Relaxed point defects in LuIn3O6 (P-3)

Each is one defect in a periodic cell, named by the atoms that it adds and removes. Nearby atoms may have rearranged, and its site needn't be the most stable one. Unless it was free, the lattice is the bulk crystal's, which may come from another functional.

One O vacancy (In54Lu18O107, charge +2), loosely relaxed in r2SCAN:
179
Lattice="8.3116 4.7987 0 0 9.5974 0 0 0 29.2524" pbc="T T T"
Lu 0.004 3.197 0.341
Lu 2.772 7.994 0.341
Lu 5.544 12.796 0.341
O 1.143 1.597 1.267
O 3.588 3.007 1.265
O 0.818 4.983 1.27
O 6.356 4.984 1.27
O 3.914 6.395 1.269
O 0.816 7.806 1.266
O 6.358 7.807 1.267
O 3.588 9.782 1.263
O 6.686 11.195 1.266
Lu 2.775 4.794 2.138
Lu 0.003 9.596 2.132
Lu 5.544 9.597 2.13
Lu 0.006 6.398 2.849
Lu 2.776 11.191 2.847
Lu 5.542 6.396 2.853
O 1.944 3.384 3.78
O 4.413 4.774 3.783
O 1.978 6.234 3.777
O 7.517 6.233 3.773
O 4.701 8.19 3.774
O 1.641 9.573 3.772
O 7.179 9.574 3.769
O 4.748 11.032 3.779
O 7.473 12.982 3.783
In 0.007 3.204 4.607
In 2.773 8.001 4.624
In 5.545 12.795 4.637
In 2.779 4.805 5.292
In 8.306 4.8 5.281
In 5.547 9.597 5.277
O 0.818 1.761 6.209
O 3.912 3.214 6.228
O 0.833 4.641 6.184
O 6.386 4.622 6.232
O 3.585 6.577 6.235
O 1.133 8.036 6.225
O 6.657 8.011 6.22
O 3.621 9.422 6.228
O 6.337 11.354 6.256
In 0.012 6.418 7.011
In 5.543 6.397 7.037
In 2.78 11.195 6.972
In 0.012 3.194 7.68
In 5.53 3.21 7.749
In 2.771 8.017 7.731
O 1.97 3.092 8.525
O 4.731 4.991 8.634
O 7.182 6.444 8.647
O 1.63 6.459 8.632
O 7.581 9.766 8.604
O 7.464 12.598 8.645
O 4.685 7.857 8.691
O 1.982 9.787 8.69
O 4.387 11.167 8.702
In 5.663 9.599 9.319
In 8.291 4.792 9.433
In 2.765 4.872 9.42
In 2.651 1.776 10.035
In 5.543 6.402 10.179
In 8.3 11.196 10.16
O 0.822 1.431 11
O 3.582 3.383 10.991
O 1.131 4.796 11.009
O 6.679 4.793 11.008
O 3.592 6.222 11.041
O 0.816 8.168 11.031
O 6.269 8.246 11.029
O 6.277 10.958 10.995
In 8.301 7.997 11.865
In 5.539 12.79 11.85
In 2.649 7.819 11.992
In 2.766 4.725 12.6
In 8.29 4.804 12.584
In 5.665 9.594 12.699
O 4.386 8.031 13.332
O 1.982 9.398 13.339
O 4.679 11.326 13.331
O 1.628 3.147 13.406
O 4.734 4.596 13.394
O 7.456 6.588 13.375
O 7.583 9.418 13.42
O 7.18 12.758 13.392
O 1.965 6.495 13.499
In 0.009 6.405 14.344
In 5.528 6.389 14.275
In 2.77 11.18 14.294
In 0.01 3.181 15.018
In 5.542 3.201 14.997
In 2.78 8 15.058
O 1.135 1.563 15.795
O 3.588 3.022 15.795
O 0.816 4.971 15.847
O 6.372 4.987 15.799
O 3.915 6.384 15.792
O 0.821 7.837 15.822
O 6.339 7.845 15.771
O 3.605 9.784 15.804
O 6.66 11.186 15.803
In 2.774 4.792 16.705
In 8.303 4.797 16.719
In 5.544 9.598 16.723
In 0.003 6.393 17.441
In 5.543 6.399 17.404
In 2.771 11.196 17.419
O 1.941 3.374 18.22
O 4.412 4.793 18.219
O 1.969 6.225 18.216
O 7.498 6.228 18.215
O 4.71 8.172 18.217
O 1.64 9.593 18.229
O 7.177 9.59 18.233
O 4.727 11.019 18.223
O 7.479 12.972 18.224
In 0.002 3.2 19.111
In 5.538 3.201 19.108
In 2.772 8.002 19.112
In 2.773 4.802 19.819
In 8.31 4.8 19.826
In 5.54 9.597 19.828
O 0.822 1.786 20.639
O 3.9 3.193 20.631
O 0.818 4.633 20.633
O 6.356 4.632 20.633
O 3.593 6.585 20.64
O 1.129 7.989 20.631
O 6.672 7.99 20.634
O 3.587 9.43 20.637
O 6.364 11.383 20.639
In 2.768 1.602 21.512
In 5.539 6.4 21.514
In 8.31 11.198 21.514
In 5.541 3.2 22.215
In 2.769 7.998 22.217
In 8.311 7.999 22.217
O 1.953 3.028 23.05
O 4.707 4.969 23.052
O 1.643 6.392 23.056
O 7.185 6.393 23.055
O 4.723 7.826 23.051
O 1.936 9.769 23.051
O 7.477 9.768 23.052
O 4.414 11.193 23.054
O 7.494 12.625 23.051
In 2.769 4.799 23.943
In 8.31 4.799 23.942
In 5.539 9.599 23.941
In 2.768 1.598 24.606
In 5.539 6.396 24.607
In 8.31 11.195 24.607
O 0.846 1.405 25.495
O 3.562 3.36 25.494
O 1.13 4.83 25.497
O 6.673 4.831 25.497
O 3.617 6.204 25.494
O 0.79 8.16 25.493
O 6.331 8.161 25.493
O 3.902 9.629 25.497
O 6.387 11.002 25.495
Lu 0 3.199 26.372
Lu 5.541 3.201 26.371
Lu 2.769 7.998 26.371
Lu 2.771 4.798 27.096
Lu 0.001 9.596 27.097
Lu 5.541 9.596 27.097
O 1.629 3.201 27.996
O 4.726 4.607 27.997
O 1.959 6.586 27.997
O 7.5 6.586 27.999
O 4.4 7.999 27.997
O 1.956 9.406 27.998
O 7.495 9.405 27.999
O 4.73 11.385 27.998
O 7.171 12.797 27.997
Lu 2.77 1.599 28.886
Lu 0.001 6.397 28.887
Lu 5.542 6.395 28.889

One O vacancy (In54Lu18O107, charge +1, atomic moments summing to 0.6 μB), relaxed in r2SCAN:
179
Lattice="8.3116 4.7987 0 0 9.5974 0 0 0 29.2524" pbc="T T T"
Lu 0.005 3.198 0.348
Lu 2.772 7.996 0.348
Lu 5.545 12.797 0.349
O 1.145 1.597 1.262
O 3.587 3.008 1.26
O 0.818 4.987 1.264
O 6.358 4.987 1.264
O 3.916 6.396 1.263
O 0.815 7.807 1.262
O 6.357 7.807 1.261
O 3.589 9.785 1.26
O 6.687 11.194 1.262
Lu 2.775 4.797 2.145
Lu 0.004 9.597 2.142
Lu 5.545 9.596 2.142
Lu 0.005 6.398 2.864
Lu 5.544 6.395 2.865
Lu 2.776 11.193 2.862
O 1.936 3.389 3.767
O 4.413 4.769 3.769
O 1.982 6.234 3.766
O 7.521 6.234 3.765
O 4.699 8.191 3.763
O 1.642 9.568 3.761
O 7.182 9.569 3.762
O 4.752 11.032 3.766
O 7.469 12.987 3.769
In 0.007 3.201 4.631
In 2.774 8 4.639
In 5.544 12.795 4.646
In 2.778 4.801 5.303
In 8.31 4.798 5.295
In 5.547 9.594 5.294
O 0.822 1.765 6.2
O 3.903 3.203 6.211
O 0.837 4.629 6.192
O 6.38 4.625 6.213
O 3.59 6.574 6.215
O 1.129 8.014 6.205
O 6.666 8.006 6.211
O 3.613 9.421 6.211
O 6.35 11.359 6.227
In 0.008 6.403 7.033
In 5.544 6.397 7.047
In 2.776 11.189 7.018
In 0.022 3.185 7.72
In 2.767 8.001 7.742
In 5.532 3.204 7.75
O 1.968 3.023 8.59
O 4.719 4.981 8.616
O 1.633 6.422 8.619
O 7.174 6.427 8.633
O 1.957 9.769 8.642
O 7.55 9.759 8.604
O 7.472 12.599 8.626
O 4.699 7.842 8.654
O 4.404 11.17 8.659
In 2.76 4.824 9.441
In 8.292 4.794 9.446
In 5.627 9.595 9.366
In 2.725 1.641 10.126
In 5.531 6.398 10.174
In 8.304 11.196 10.167
O 0.804 1.426 11.006
O 3.576 3.377 11.005
O 1.121 4.795 11.009
O 6.663 4.794 11.008
O 3.584 6.228 11.026
O 0.802 8.172 11.024
O 6.289 8.226 11.025
O 6.291 10.979 10.997
In 5.527 3.198 11.857
In 2.724 7.954 11.907
In 8.305 7.995 11.863
In 2.76 4.774 12.582
In 8.293 4.803 12.576
In 5.628 9.601 12.651
O 1.633 3.182 13.417
O 4.722 4.608 13.409
O 1.963 6.563 13.436
O 7.465 6.586 13.394
O 4.404 8.031 13.375
O 1.957 9.417 13.387
O 7.552 9.426 13.418
O 4.693 11.343 13.369
O 7.173 12.774 13.403
In 2.766 1.598 14.282
In 0.019 6.413 14.305
In 5.53 6.395 14.273
In 0.007 3.195 14.996
In 5.543 3.2 14.984
In 2.774 8.007 15.011
O 1.131 1.585 15.813
O 3.594 3.024 15.813
O 0.821 4.981 15.836
O 6.365 4.985 15.815
O 3.906 6.397 15.806
O 0.824 7.833 15.828
O 6.352 7.839 15.798
O 3.597 9.785 15.819
O 6.67 11.19 15.809
In 2.774 4.797 16.691
In 8.306 4.8 16.701
In 5.543 9.601 16.703
In 2.771 1.6 17.402
In 0.003 6.396 17.411
In 5.542 6.401 17.392
O 1.944 3.374 18.229
O 4.411 4.799 18.23
O 1.962 6.22 18.227
O 7.495 6.223 18.226
O 4.713 8.172 18.228
O 1.639 9.597 18.237
O 7.179 9.595 18.238
O 4.725 11.018 18.231
O 7.483 12.97 18.23
In 0.001 3.2 19.1
In 5.539 3.201 19.098
In 2.77 7.999 19.1
In 2.772 4.8 19.808
In 8.311 4.798 19.811
In 5.541 9.597 19.812
O 0.82 1.783 20.645
O 3.9 3.194 20.637
O 0.82 4.629 20.641
O 6.359 4.629 20.641
O 3.591 6.582 20.646
O 1.129 7.991 20.638
O 6.672 7.991 20.639
O 3.59 9.427 20.643
O 6.361 11.381 20.645
In 2.769 1.6 21.506
In 5.54 6.398 21.507
In 8.31 11.196 21.507
In 5.541 3.199 22.208
In 2.769 7.997 22.209
In 8.311 7.997 22.209
O 1.951 3.026 23.055
O 4.709 4.967 23.057
O 1.644 6.393 23.059
O 7.185 6.393 23.059
O 4.721 7.824 23.055
O 1.938 9.766 23.056
O 7.479 9.766 23.057
O 4.415 11.192 23.058
O 7.492 12.623 23.055
In 2.769 4.798 23.941
In 8.31 4.798 23.941
In 5.539 9.597 23.94
In 5.54 6.396 24.604
In 2.769 11.195 24.604
In 8.31 11.195 24.604
O 0.847 1.404 25.497
O 3.561 3.36 25.496
O 1.131 4.831 25.499
O 6.673 4.831 25.499
O 3.617 6.204 25.497
O 0.79 8.16 25.496
O 6.331 8.16 25.496
O 3.902 9.629 25.499
O 6.387 11.002 25.497
Lu 0.001 3.2 26.374
Lu 5.541 3.201 26.374
Lu 2.769 7.998 26.374
Lu 0.001 0 27.1
Lu 2.772 4.799 27.098
Lu 5.542 9.597 27.099
O 1.629 3.201 27.996
O 4.727 4.608 27.997
O 1.96 6.587 27.997
O 7.501 6.588 27.998
O 4.4 7.999 27.997
O 1.957 9.407 27.997
O 7.497 9.407 27.997
O 4.731 11.386 27.998
O 7.17 12.798 27.996
Lu 2.771 1.6 28.892
Lu 0.002 6.398 28.893
Lu 5.543 6.396 28.894

One interstitial Lu atom (In54Lu19O108, charge +3), relaxed in r2SCAN:
181
Lattice="8.3116 4.7987 0 0 9.5974 0 0 0 29.2524" pbc="T T T"
Lu 2.799 8 0.308
Lu 8.298 8.028 0.308
Lu 5.524 12.776 0.308
O 1.161 1.632 1.198
O 6.319 4.994 1.2
O 0.828 7.782 1.198
O 6.337 7.822 1.234
O 3.6 9.8 1.235
O 6.683 11.184 1.237
O 3.582 3.023 1.27
O 0.82 4.988 1.272
O 3.906 6.399 1.27
Lu 0 0.005 1.862
Lu 2.77 4.806 2.14
Lu 5.541 9.603 2.121
Lu 2.763 1.604 2.792
Lu 0.003 6.41 2.794
Lu 5.545 6.398 2.794
O 7.596 6.328 3.578
O 1.673 9.464 3.575
O 7.354 13.021 3.58
O 1.943 3.369 3.805
O 4.426 4.804 3.803
O 1.945 6.24 3.804
O 4.745 8.174 3.784
O 7.174 9.63 3.782
O 4.702 11.005 3.785
In 2.816 7.994 4.606
In 8.301 8.054 4.604
In 5.507 12.768 4.602
In 0 0.008 4.822
In 2.772 4.807 5.294
In 5.543 9.602 5.298
O 0.804 1.598 6.209
O 3.945 3.243 6.2
O 0.836 4.582 6.204
O 6.544 4.711 6.207
O 3.54 6.604 6.205
O 6.702 7.994 6.201
O 0.978 8.117 6.206
O 3.575 9.41 6.207
O 6.355 11.412 6.205
In 5.501 6.436 7.014
In 2.825 11.226 7.012
In 8.304 11.152 7.021
In 0.003 0.007 7.512
In 0.008 3.245 7.786
In 5.507 3.185 7.789
In 2.808 7.979 7.791
O 1.986 3.002 8.54
O 4.719 5.01 8.54
O 7.315 6.327 8.635
O 1.612 6.389 8.551
O 4.771 7.819 8.583
O 1.814 9.695 8.643
O 7.467 9.811 8.584
O 4.393 11.161 8.585
O 7.499 12.767 8.629
In 2.773 4.802 9.462
In 5.544 9.599 9.499
In 2.85 1.655 10.186
In 0.014 6.305 10.191
In 5.463 6.433 10.184
Lu 0.011 9.595 10.321
O 3.652 3.427 10.997
O 1.147 4.72 10.991
O 3.526 6.251 10.994
O 6.397 8.178 10.997
O 3.888 9.564 10.986
O 6.348 11.051 10.993
O 1.043 1.561 11.169
O 6.448 4.909 11.159
O 0.822 7.917 11.193
In 0.014 3.171 11.964
In 5.56 3.219 11.964
In 2.748 7.996 11.963
In 2.776 4.796 12.59
In 5.545 9.595 12.575
O 4.418 8.011 13.438
O 7.483 9.408 13.433
O 4.732 11.357 13.434
O 1.639 3.25 13.526
O 4.684 4.587 13.521
O 1.999 6.544 13.525
O 7.455 6.606 13.485
O 2.021 9.429 13.481
O 7.161 12.737 13.493
In 0.012 9.587 13.983
In 2.808 1.643 14.299
In 0.024 6.344 14.295
In 5.492 6.402 14.295
In 2.819 8.005 15.063
In 8.287 8.026 15.065
In 5.534 12.75 15.067
O 1.018 1.461 15.708
O 6.537 4.943 15.716
O 0.761 8.012 15.688
O 3.578 3.004 15.878
O 0.812 5.007 15.879
O 3.934 6.387 15.87
O 6.343 7.814 15.882
O 3.596 9.802 15.884
O 6.697 11.172 15.88
In 2.773 4.797 16.712
In 5.541 9.593 16.753
In 0.002 9.596 16.959
In 5.532 6.428 17.447
In 2.809 11.19 17.452
In 8.288 11.16 17.455
O 1.92 3.359 18.215
O 4.434 4.782 18.222
O 1.957 6.247 18.211
O 7.452 6.208 18.33
O 4.7 8.184 18.275
O 1.656 9.636 18.333
O 7.175 9.568 18.282
O 4.75 11.021 18.274
O 7.517 12.933 18.323
In 0 3.196 19.155
In 2.773 7.997 19.153
In 5.544 12.795 19.152
In 2.772 4.796 19.819
In 5.542 9.595 19.864
In 0.002 9.595 19.97
O 3.895 3.197 20.648
O 0.828 1.795 20.687
O 0.829 4.629 20.652
O 6.345 4.624 20.682
O 3.589 6.57 20.657
O 1.14 7.977 20.679
O 6.674 7.992 20.68
O 3.591 9.422 20.682
O 6.361 11.379 20.683
In 5.53 6.403 21.532
In 2.782 11.2 21.533
In 8.31 11.183 21.533
In 0 3.199 22.248
In 5.54 3.198 22.247
In 2.77 7.996 22.247
O 1.954 3.026 23.072
O 4.709 4.969 23.075
O 1.643 6.393 23.077
O 7.184 6.39 23.074
O 4.719 7.824 23.075
O 1.935 9.769 23.071
O 7.481 9.765 23.077
O 4.415 11.195 23.079
O 7.496 12.625 23.069
In 2.768 4.799 23.942
In 8.309 4.799 23.945
In 5.538 9.598 23.946
In 2.768 1.601 24.612
In 5.538 6.398 24.612
In 8.31 11.197 24.613
O 0.848 1.407 25.501
O 3.559 3.362 25.5
O 1.129 4.834 25.501
O 6.669 4.836 25.503
O 3.617 6.207 25.5
O 0.786 8.16 25.501
O 6.326 8.159 25.503
O 3.9 9.637 25.505
O 6.39 11.003 25.504
Lu 5.537 3.203 26.352
Lu 2.769 8 26.352
Lu 8.311 8.003 26.352
Lu 2.769 4.802 27.079
Lu 8.31 4.803 27.07
Lu 5.539 9.6 27.083
O 1.62 3.217 27.986
O 4.717 4.601 27.986
O 1.97 6.591 27.988
O 7.504 6.582 28.002
O 4.394 8.005 27.982
O 1.942 9.411 28
O 7.494 9.409 27.982
O 4.731 11.391 27.984
O 7.172 12.814 28.001
Lu 2.765 1.61 28.833
Lu 0.006 6.403 28.835
Lu 5.535 6.394 28.835

One interstitial In atom (In55Lu18O108, charge +3), loosely relaxed in r2SCAN:
181
Lattice="8.3116 4.7987 0 0 9.5974 0 0 0 29.2524" pbc="T T T"
Lu 0.033 3.201 0.274
Lu 5.526 3.231 0.273
Lu 2.754 7.972 0.272
O 3.565 3.024 1.215
O 0.833 5 1.218
O 3.914 6.378 1.217
O 6.371 7.772 1.172
O 3.543 9.793 1.173
O 6.709 11.235 1.173
O 1.136 1.6 1.251
O 6.362 4.984 1.254
O 0.817 7.818 1.252
Lu 5.542 9.601 1.786
Lu 0.002 0.004 2.105
Lu 2.772 4.802 2.099
Lu 5.548 6.407 2.761
Lu 2.776 11.192 2.759
Lu 8.304 11.202 2.76
O 4.568 8.218 3.539
O 7.224 9.448 3.534
O 4.835 11.135 3.538
O 1.988 3.367 3.785
O 4.406 4.837 3.783
O 1.923 6.201 3.786
O 7.489 6.239 3.789
O 1.655 9.601 3.787
O 7.486 12.967 3.792
In 0.054 3.192 4.584
In 5.533 3.255 4.587
In 2.732 7.967 4.582
In 5.542 9.599 4.743
In 0.001 0.008 5.264
In 2.775 4.805 5.288
O 0.76 1.799 6.209
O 3.937 3.193 6.21
O 0.8 4.611 6.212
O 6.388 4.581 6.21
O 3.588 6.621 6.212
O 1.173 8.053 6.206
O 6.516 8.107 6.171
O 3.761 9.523 6.168
O 6.36 11.206 6.17
In 2.719 1.636 7.011
In 5.544 6.349 7.02
In 0.056 6.44 7.01
In 5.544 9.613 7.396
In 0.056 3.182 7.787
In 5.542 3.268 7.785
In 2.727 7.971 7.785
O 2.014 3.009 8.591
O 4.702 5.037 8.595
O 1.603 6.362 8.595
O 7.148 6.422 8.583
O 4.738 8.005 8.613
O 7.327 9.694 8.623
O 1.981 9.801 8.574
O 4.565 11.108 8.625
O 7.502 12.582 8.574
In 0.005 0.007 9.469
In 2.772 4.805 9.515
In 5.547 9.595 10.063
In 2.73 1.615 10.223
In 5.559 6.349 10.231
In 0.037 6.437 10.223
O 0.776 1.447 10.984
O 3.628 3.38 10.99
O 6.686 4.74 10.979
O 1.11 4.768 10.98
O 3.581 6.264 10.984
O 0.863 8.217 10.984
O 6.314 8.066 11.224
O 3.831 9.693 11.211
O 6.486 11.038 11.213
In 0.01 3.193 11.972
In 5.545 3.206 11.972
In 2.762 7.997 11.972
In 2.774 4.799 12.63
In 0.002 9.596 12.626
In 5.544 9.596 12.99
O 1.655 3.194 13.428
O 4.727 4.636 13.419
O 1.931 6.565 13.42
O 7.501 6.561 13.462
O 4.383 7.961 13.495
O 1.939 9.411 13.462
O 7.543 9.411 13.487
O 4.697 11.413 13.487
O 7.184 12.813 13.467
In 2.743 1.599 14.351
In 0.013 6.423 14.351
In 5.557 6.376 14.35
In 0.01 3.201 15.086
In 5.535 3.206 15.085
In 2.768 7.988 15.087
O 6.349 7.842 15.834
O 3.608 9.783 15.839
O 6.663 11.173 15.83
O 1.131 1.592 15.859
O 3.577 3.032 15.856
O 0.829 4.991 15.86
O 6.361 4.983 15.865
O 3.903 6.377 15.851
O 0.817 7.825 15.863
In 2.768 4.797 16.743
In 8.309 4.797 16.736
In 5.538 9.596 16.759
In 2.77 1.602 17.453
In 0 6.393 17.453
In 5.534 6.397 17.452
O 7.494 6.221 18.245
O 7.478 12.969 18.246
O 1.937 3.374 18.257
O 4.407 4.793 18.262
O 1.955 6.219 18.256
O 4.709 8.172 18.254
O 1.638 9.593 18.252
O 7.177 9.593 18.26
O 4.724 11.018 18.255
In 5.538 3.2 19.117
In 2.766 7.997 19.117
In 8.308 7.996 19.117
In 2.767 4.797 19.838
In 8.308 4.797 19.832
In 5.537 9.596 19.844
O 3.898 3.191 20.649
O 1.126 7.991 20.647
O 6.668 7.989 20.648
O 0.816 1.781 20.654
O 0.814 4.625 20.653
O 6.358 4.625 20.651
O 3.587 6.581 20.657
O 3.585 9.425 20.653
O 6.358 11.379 20.656
In 2.764 1.599 21.497
In 5.535 6.396 21.497
In 8.307 11.195 21.497
In 5.537 3.198 22.207
In 2.765 7.996 22.207
In 8.308 7.996 22.207
O 1.946 3.025 23.052
O 4.707 4.965 23.055
O 1.641 6.394 23.056
O 7.181 6.395 23.053
O 4.715 7.822 23.052
O 1.938 9.765 23.053
O 7.479 9.764 23.055
O 4.411 11.195 23.055
O 7.487 12.62 23.05
In 2.765 4.798 23.909
In 8.306 4.798 23.903
In 5.535 9.596 23.9
In 2.766 1.599 24.575
In 5.537 6.396 24.575
In 8.308 11.196 24.575
O 0.847 1.406 25.476
O 3.553 3.355 25.485
O 1.126 4.838 25.487
O 6.667 4.835 25.479
O 3.622 6.202 25.484
O 0.785 8.157 25.476
O 6.324 8.155 25.479
O 3.896 9.636 25.482
O 6.391 11.002 25.479
Lu 5.54 3.203 26.314
Lu 2.764 8 26.313
Lu 8.308 7.997 26.314
Lu 2.769 4.8 27.045
Lu 8.31 4.801 27.04
Lu 5.538 9.599 27.028
O 1.623 3.207 27.96
O 4.723 4.606 27.96
O 1.962 6.59 27.962
O 7.517 6.587 27.968
O 4.404 8.018 27.984
O 1.943 9.395 27.965
O 7.475 9.407 27.986
O 4.739 11.373 27.987
O 7.161 12.816 27.964
Lu 5.55 6.401 28.795
Lu 2.765 11.19 28.795
Lu 8.304 11.206 28.794

One interstitial In atom (In55Lu18O108, charge +1), relaxed in r2SCAN:
181
Lattice="8.3116 4.7987 0 0 9.5974 0 0 0 29.2524" pbc="T T T"
Lu 5.528 3.209 0.356
Lu 2.758 8.007 0.356
Lu 8.298 8.008 0.356
O 1.133 1.607 1.246
O 3.568 3.016 1.24
O 0.801 5 1.243
O 6.345 4.999 1.245
O 3.906 6.408 1.244
O 0.797 7.818 1.242
O 6.339 7.817 1.241
O 3.572 9.798 1.244
O 6.675 11.207 1.245
Lu 2.76 4.81 2.115
Lu 8.301 4.809 2.123
Lu 5.53 9.609 2.111
Lu 2.761 1.611 2.848
Lu 5.533 6.408 2.848
Lu 8.304 11.208 2.848
O 1.918 3.406 3.716
O 4.401 4.778 3.712
O 1.972 6.247 3.715
O 7.511 6.247 3.727
O 4.691 8.206 3.719
O 1.631 9.579 3.723
O 7.169 9.578 3.716
O 4.742 11.043 3.718
O 7.461 13.001 3.727
In 5.532 3.211 4.586
In 2.768 8.009 4.587
In 8.306 8.015 4.587
In 5.538 9.61 5.244
In 2.767 4.811 5.254
In 8.309 4.811 5.263
O 0.814 1.79 6.129
O 3.897 3.226 6.131
O 0.833 4.632 6.132
O 6.365 4.637 6.128
O 3.574 6.582 6.134
O 1.126 8.013 6.128
O 6.658 8.025 6.151
O 3.608 9.437 6.152
O 6.35 11.375 6.152
In 2.762 1.623 6.944
In 0.01 6.409 6.945
In 5.531 6.399 6.944
In 0.008 3.185 7.675
In 5.557 3.232 7.674
In 2.742 8.012 7.675
O 7.18 6.385 8.521
O 4.705 7.784 8.489
O 1.926 9.793 8.519
O 7.53 9.788 8.491
O 4.38 11.243 8.493
O 7.511 12.635 8.519
O 1.944 3.035 8.553
O 4.713 4.972 8.557
O 1.649 6.411 8.561
In 5.537 9.606 9.047
In 2.768 4.806 9.395
In 8.31 4.807 9.396
In 2.76 1.61 10.05
In 0.008 6.409 10.052
In 5.541 6.392 10.05
O 6.478 8.18 10.755
O 3.84 9.501 10.751
O 6.305 11.132 10.76
O 0.853 1.401 10.995
O 3.576 3.357 10.995
O 1.11 4.822 10.991
O 6.678 4.842 10.993
O 3.622 6.232 10.998
O 0.78 8.169 10.998
In 0.023 3.172 11.805
In 5.551 3.241 11.804
In 2.733 7.993 11.805
In 5.54 9.603 11.957
In -0.001 0 12.541
In 2.766 4.798 12.504
O 1.595 3.24 13.414
O 4.699 4.555 13.41
O 2.001 6.584 13.411
O 7.488 6.605 13.42
O 4.548 8.091 13.37
O 1.978 9.395 13.419
O 7.335 9.489 13.37
O 4.73 11.198 13.375
O 7.146 12.785 13.425
In 2.723 1.63 14.233
In 5.528 6.335 14.224
In 0.047 6.419 14.229
In 5.535 9.59 14.615
In 0.041 3.157 15.007
In 5.544 3.253 15.01
In 2.709 7.968 15.008
O 1.167 1.547 15.825
O 3.584 2.985 15.821
O 0.781 4.992 15.818
O 6.371 5.034 15.827
O 3.925 6.403 15.809
O 0.756 7.804 15.829
O 6.343 7.99 15.861
O 3.732 9.702 15.853
O 6.524 11.092 15.858
In 2.76 4.792 16.695
In 8.303 14.389 16.735
In 5.531 9.591 17.27
In 2.733 1.624 17.437
In 0.028 6.398 17.435
In 5.518 6.353 17.432
O 1.903 3.394 18.246
O 4.391 4.754 18.247
O 1.981 6.223 18.239
O 7.493 6.237 18.243
O 1.648 9.57 18.25
O 7.447 12.958 18.243
O 4.762 8.064 18.472
O 7.227 9.691 18.486
O 4.594 11.011 18.479
In 5.528 3.204 19.191
In 2.75 7.984 19.19
In 8.308 7.986 19.192
In 2.757 4.791 19.845
In 8.299 14.387 19.847
In 5.529 9.589 20.184
O 0.81 1.764 20.69
O 3.886 3.211 20.718
O 0.829 4.606 20.723
O 6.353 4.626 20.686
O 3.556 6.56 20.723
O 1.106 7.983 20.681
O 6.685 7.953 20.746
O 3.536 9.407 20.751
O 6.359 11.41 20.755
In 2.745 1.615 21.571
In 0.01 6.386 21.571
In 5.51 6.368 21.572
In 5.532 3.201 22.299
In 2.743 7.99 22.298
In 8.302 7.98 22.3
O 1.938 3.015 23.115
O 4.698 4.964 23.118
O 1.624 6.388 23.118
O 7.166 6.378 23.114
O 4.713 7.825 23.094
O 1.918 9.769 23.114
O 7.454 9.762 23.095
O 4.402 11.177 23.097
O 7.489 12.619 23.111
In 2.754 4.793 23.986
In 8.295 4.794 23.994
In 5.524 9.592 24.003
In 2.754 1.592 24.661
In 5.527 6.396 24.661
In 8.291 11.195 24.661
O 0.829 1.405 25.532
O 3.547 3.36 25.524
O 1.116 4.827 25.524
O 6.658 4.829 25.535
O 3.598 6.205 25.521
O 0.774 8.159 25.534
O 6.316 8.161 25.531
O 3.889 9.626 25.531
O 6.368 11.001 25.528
Lu 5.524 3.201 26.403
Lu 2.754 7.999 26.403
Lu 8.295 7.999 26.403
Lu 2.755 4.801 27.125
Lu 8.295 4.802 27.132
Lu 5.525 9.6 27.136
O 1.611 3.207 28.004
O 4.71 4.613 28.003
O 1.947 6.591 28.008
O 7.487 6.594 28.01
O 4.381 8.004 28.005
O 1.942 9.411 28.005
O 7.483 9.412 28.004
O 4.716 11.391 28.009
O 7.15 12.802 28.006
Lu 2.755 1.605 28.891
Lu 5.525 6.404 28.891
Lu 8.296 11.203 28.891
